Relaxed structures from a DFT study of the reaction O-SiMe2(NMe2)* + H → O-SiMe2* + HNMe2 (ligand's removal by a hydrogen atom; following O-H* + SiMe2(NMe2)2 → O-SiMe2(NMe2)* + HNMe2; the grafted Si is bonded to one O of the surface) on α-cristobalite SiO2(101) with 4.9 single silanols per nm²

They can include metastable forms and reference structures, such as a clean host or a free molecule. Learned potentials proposed many of the starting structures, and made any amorphous part.

A slab (C2H21O64Si33, net moment 1 μB), relaxed in r2SCAN+rVV10 with the first 40 atoms held:
120
Lattice="12.8567 0 0 -2.0524 12.6918 0 0 0 25" pbc="T T F"
H 7.08 2.814 6
H 3.353 5.987 6
H -0.375 9.16 6
H 8.755 12.333 6
H 1.73 0.184 6.474
H 10.859 3.357 6.474
H 7.132 6.53 6.474
H 3.405 9.703 6.474
O 5.86 1.102 7.332
O 2.133 4.275 7.332
O 11.262 7.448 7.332
O 7.535 10.621 7.332
Si 6.589 2.542 7.355
Si 2.862 5.715 7.355
Si -0.866 8.888 7.355
Si 8.264 12.061 7.355
Si 2.254 0.295 7.843
O 9.267 0.518 7.774
Si 11.383 3.467 7.843
O 5.539 3.691 7.774
Si 7.656 6.64 7.843
O 1.812 6.864 7.774
Si 3.929 9.813 7.843
O 10.941 10.037 7.774
O 0 2.816 7.898
O 9.129 5.989 7.898
O 5.402 9.162 7.898
O 1.675 12.335 7.898
Si 5.232 0.017 8.345
O 2.383 1.84 8.29
Si 1.505 3.19 8.345
O 11.512 5.013 8.29
Si 10.634 6.363 8.345
O 7.785 8.186 8.29
Si 6.907 9.536 8.345
O 4.058 11.358 8.29
O 7.806 2.577 8.414
O 4.078 5.75 8.414
O 0.351 8.923 8.414
O 9.481 12.096 8.414
Si 5.381 4.891 8.846
Si 1.652 8.064 8.849
Si 9.099 1.717 8.856
O 10.408 2.667 8.866
O 6.679 5.851 8.862
O 2.951 9.023 8.863
Si 10.786 11.238 8.858
O -0.778 12.204 8.862
O 5.204 0.709 9.796
O 1.516 3.813 9.833
O 10.66 7.007 9.823
O 6.914 10.197 9.817
O 5.215 4.281 10.33
O 1.472 7.465 10.338
O 8.861 1.148 10.352
O 10.669 10.67 10.372
Si 4.56 0.514 11.256
O 0.033 2.231 11.326
Si 0.855 3.628 11.287
O 9.237 5.343 11.261
Si 9.995 6.775 11.27
O 5.455 8.588 11.27
Si 6.254 9.993 11.274
O 1.733 11.781 11.277
O 3.541 1.715 11.617
O -0.141 4.864 11.587
O 8.973 7.982 11.594
O 5.245 11.208 11.605
Si 5.701 4.561 11.848
Si 9.349 1.334 11.885
Si 1.965 7.715 11.86
Si -1.746 10.898 11.92
O 10.819 0.686 12.06
O 7.159 3.934 12.14
O 5.843 6.14 12.119
O 3.428 7.093 12.127
O 2.085 9.294 12.161
O 5.776 0.577 12.309
O 9.516 2.897 12.264
O -0.263 10.361 12.272
O -1.703 12.473 12.29
Si 12.335 1.135 12.371
O 2.007 3.661 12.419
Si 8.708 4.292 12.386
O 11.155 6.825 12.4
Si 4.979 7.481 12.357
O 7.448 10.002 12.368
Si 1.317 10.69 12.406
Si -0.367 5.978 12.742
Si 8.751 9.119 12.731
Si 3.368 2.849 12.772
O 4.624 3.859 12.82
O 0.901 6.978 12.834
O 10.044 10.091 12.834
Si 4.957 12.321 12.752
O 8.328 0.569 12.886
O 12.502 1.835 13.842
O 1.784 11.286 13.835
O 8.944 4.959 13.855
O 5.193 8.033 13.862
O 4.496 11.592 14.113
H 9.857 4.946 14.172
O -0.704 5.255 14.164
H 6.098 8.206 14.153
O 8.393 8.41 14.153
O 3.262 2.212 14.255
H 8.751 7.532 14.317
H 2.578 1.552 14.41
H -0.193 4.471 14.389
H 12.157 1.351 14.596
H -0.372 12.504 14.802
Si 3.063 11.308 14.903
H 3.23 8.849 15.026
H 4.844 0.97 15.59
C 3.139 9.668 15.739
C 4.835 0.001 16.09
H 2.235 9.516 16.333
H 3.999 9.609 16.41
H 1.823 12.587 16.601
H 3.566 12.691 16.851

A slab (C2H21O64Si33, net moment 1 μB), relaxed in r2SCAN+rVV10 with the first 40 atoms held:
120
Lattice="12.8567 0 0 -2.0524 12.6918 0 0 0 25" pbc="T T F"
H 7.08 2.814 6
H 3.353 5.987 6
H -0.375 9.16 6
H 8.755 12.333 6
H 1.73 0.184 6.474
H 10.859 3.357 6.474
H 7.132 6.53 6.474
H 3.405 9.703 6.474
O 5.86 1.102 7.332
O 2.133 4.275 7.332
O 11.262 7.448 7.332
O 7.535 10.621 7.332
Si 6.589 2.542 7.355
Si 2.862 5.715 7.355
Si -0.866 8.888 7.355
Si 8.264 12.061 7.355
Si 2.254 0.295 7.843
O 9.267 0.518 7.774
Si 11.383 3.467 7.843
O 5.539 3.691 7.774
Si 7.656 6.64 7.843
O 1.812 6.864 7.774
Si 3.929 9.813 7.843
O 10.941 10.037 7.774
O 0 2.816 7.898
O 9.129 5.989 7.898
O 5.402 9.162 7.898
O 1.675 12.335 7.898
Si 5.232 0.017 8.345
O 2.383 1.84 8.29
Si 1.505 3.19 8.345
O 11.512 5.013 8.29
Si 10.634 6.363 8.345
O 7.785 8.186 8.29
Si 6.907 9.536 8.345
O 4.058 11.358 8.29
O 7.806 2.577 8.414
O 4.078 5.75 8.414
O 0.351 8.923 8.414
O 9.481 12.096 8.414
Si 5.381 4.891 8.846
Si 1.652 8.064 8.849
Si 9.099 1.717 8.855
O 10.408 2.667 8.867
O 6.679 5.851 8.862
O 2.951 9.023 8.863
Si 10.786 11.239 8.858
O -0.778 12.204 8.862
O 5.205 0.709 9.796
O 1.515 3.813 9.833
O 10.66 7.007 9.823
O 6.915 10.197 9.817
O 5.214 4.282 10.33
O 1.472 7.465 10.338
O 8.86 1.148 10.352
O 10.669 10.67 10.373
Si 4.56 0.513 11.256
O 0.036 2.23 11.327
Si 0.856 3.628 11.288
O 9.239 5.342 11.261
Si 9.995 6.775 11.269
O 5.455 8.587 11.27
Si 6.254 9.993 11.274
O 1.733 11.78 11.277
O 3.541 1.714 11.617
O -0.142 4.862 11.589
O 8.972 7.981 11.593
O 5.245 11.207 11.606
Si 5.702 4.56 11.849
Si 9.348 1.334 11.884
Si 1.965 7.715 11.861
Si -1.746 10.897 11.92
O 10.819 0.685 12.056
O 7.16 3.935 12.14
O 5.843 6.139 12.12
O 3.428 7.093 12.128
O 2.085 9.294 12.162
O 5.777 0.577 12.309
O 9.517 2.897 12.264
O -0.263 10.361 12.272
O -1.703 12.472 12.293
Si 12.334 1.134 12.371
O 2.009 3.661 12.418
Si 8.709 4.292 12.385
O 11.156 6.825 12.399
Si 4.979 7.481 12.357
O 7.447 10.002 12.368
Si 1.317 10.691 12.406
Si -0.367 5.979 12.743
Si 8.751 9.118 12.731
Si 3.369 2.848 12.772
O 4.625 3.857 12.821
O 0.901 6.977 12.834
O 10.044 10.089 12.834
Si 4.957 12.32 12.752
O 8.328 0.569 12.886
O 12.498 1.834 13.842
O 1.784 11.287 13.834
O 8.945 4.959 13.855
O 5.195 8.034 13.862
O 4.496 11.592 14.114
H 9.859 4.947 14.171
O -0.705 5.258 14.165
H 6.1 8.204 14.153
O 8.392 8.409 14.153
O 3.261 2.211 14.255
H 8.752 7.531 14.318
H 2.577 1.551 14.409
H -0.193 4.475 14.393
H 12.142 1.355 14.594
H -0.393 12.497 14.802
Si 3.062 11.309 14.903
H 3.228 8.85 15.025
H 4.847 0.971 15.592
C 3.138 9.668 15.738
C 4.834 0.002 16.09
H 2.234 9.517 16.333
H 3.998 9.608 16.408
H 1.82 12.589 16.598
H 3.563 12.688 16.854

A slab (C2H21O64Si33, net moment 1 μB), relaxed in r2SCAN+rVV10 with the first 40 atoms held:
120
Lattice="12.8567 0 0 -2.0524 12.6918 0 0 0 25" pbc="T T F"
H 7.08 2.814 6
H 3.353 5.987 6
H -0.375 9.16 6
H 8.755 12.333 6
H 1.73 0.184 6.474
H 10.859 3.357 6.474
H 7.132 6.53 6.474
H 3.405 9.703 6.474
O 5.86 1.102 7.332
O 2.133 4.275 7.332
O 11.262 7.448 7.332
O 7.535 10.621 7.332
Si 6.589 2.542 7.355
Si 2.862 5.715 7.355
Si -0.866 8.888 7.355
Si 8.264 12.061 7.355
Si 2.254 0.294 7.843
O 9.266 0.518 7.774
Si 11.383 3.467 7.843
O 5.539 3.691 7.774
Si 7.656 6.64 7.843
O 1.812 6.864 7.774
Si 3.929 9.813 7.843
O 10.942 10.037 7.774
O 0 2.816 7.898
O 9.129 5.989 7.898
O 5.402 9.162 7.898
O 1.675 12.335 7.898
Si 5.232 0.017 8.345
O 2.383 1.84 8.29
Si 1.505 3.19 8.345
O 11.512 5.013 8.29
Si 10.634 6.363 8.345
O 7.785 8.186 8.29
Si 6.907 9.536 8.345
O 4.058 11.358 8.29
O 7.806 2.577 8.414
O 4.078 5.75 8.414
O 0.351 8.923 8.414
O 9.48 12.096 8.414
Si 9.108 1.722 8.847
Si 10.775 11.238 8.85
O 10.408 2.678 8.863
Si 5.377 4.89 8.854
O 6.678 5.847 8.864
Si 1.65 8.067 8.859
O 2.955 9.019 8.864
O -0.774 12.187 8.866
O 5.277 0.634 9.835
O 1.536 3.83 9.824
O 10.665 7.011 9.82
O 6.909 10.16 9.833
O 8.935 1.15 10.346
O 5.187 4.296 10.346
O 10.521 10.674 10.341
O 1.457 7.53 10.374
O 0.104 2.141 11.231
O 9.173 5.361 11.208
O 1.769 11.644 11.234
Si 4.604 0.37 11.273
Si 0.877 3.565 11.267
Si 9.982 6.763 11.254
O 5.474 8.528 11.317
Si 6.266 9.94 11.295
O 3.574 1.576 11.586
O -0.149 4.763 11.61
O 8.976 7.975 11.595
O 5.276 11.17 11.632
Si 9.419 1.393 11.87
Si 5.658 4.504 11.883
Si 1.918 7.707 11.92
Si 11.044 10.854 11.861
O -0.342 10.213 11.986
O 10.878 0.762 12.136
O 7.139 3.91 12.13
O 3.389 7.094 12.149
O 9.548 2.962 12.227
O 5.755 6.07 12.246
O -1.666 12.412 12.267
O 5.739 0.387 12.429
Si 12.431 1.111 12.373
O 2.039 3.572 12.393
Si 8.681 4.317 12.352
O 11.138 6.748 12.386
Si 4.937 7.454 12.414
O 2.014 9.261 12.369
O 7.447 9.966 12.398
Si 1.167 10.635 12.357
Si 3.355 2.693 12.74
Si -0.398 5.89 12.748
O 8.346 0.656 12.821
O 4.623 3.693 12.832
O 0.866 6.892 12.844
Si 8.751 9.083 12.756
O 10.029 10.071 12.848
Si 5.068 12.299 12.773
O -0.195 1.803 13.833
O 8.906 5.008 13.814
O 1.204 11.413 13.789
O 5.126 8.047 13.912
O 3.037 1.931 14.147
H 9.813 4.972 14.149
H 3.214 0.98 14.159
H 0.71 1.768 14.17
O -0.756 5.165 14.164
H 6.031 8.231 14.192
O 8.409 8.348 14.167
O 4.954 11.605 14.22
H -0.402 4.28 14.307
H 8.703 7.436 14.274
H 1.907 11.173 14.435
H 5.511 1.237 15.602
Si 4.016 11.512 15.564
H 4.704 9.243 16.222
C 5.894 0.512 16.324
H 6.874 0.861 16.663
C 4.72 10.224 16.696
H 5.759 10.477 16.933
H 5.22 0.5 17.182
H 4.158 10.171 17.629
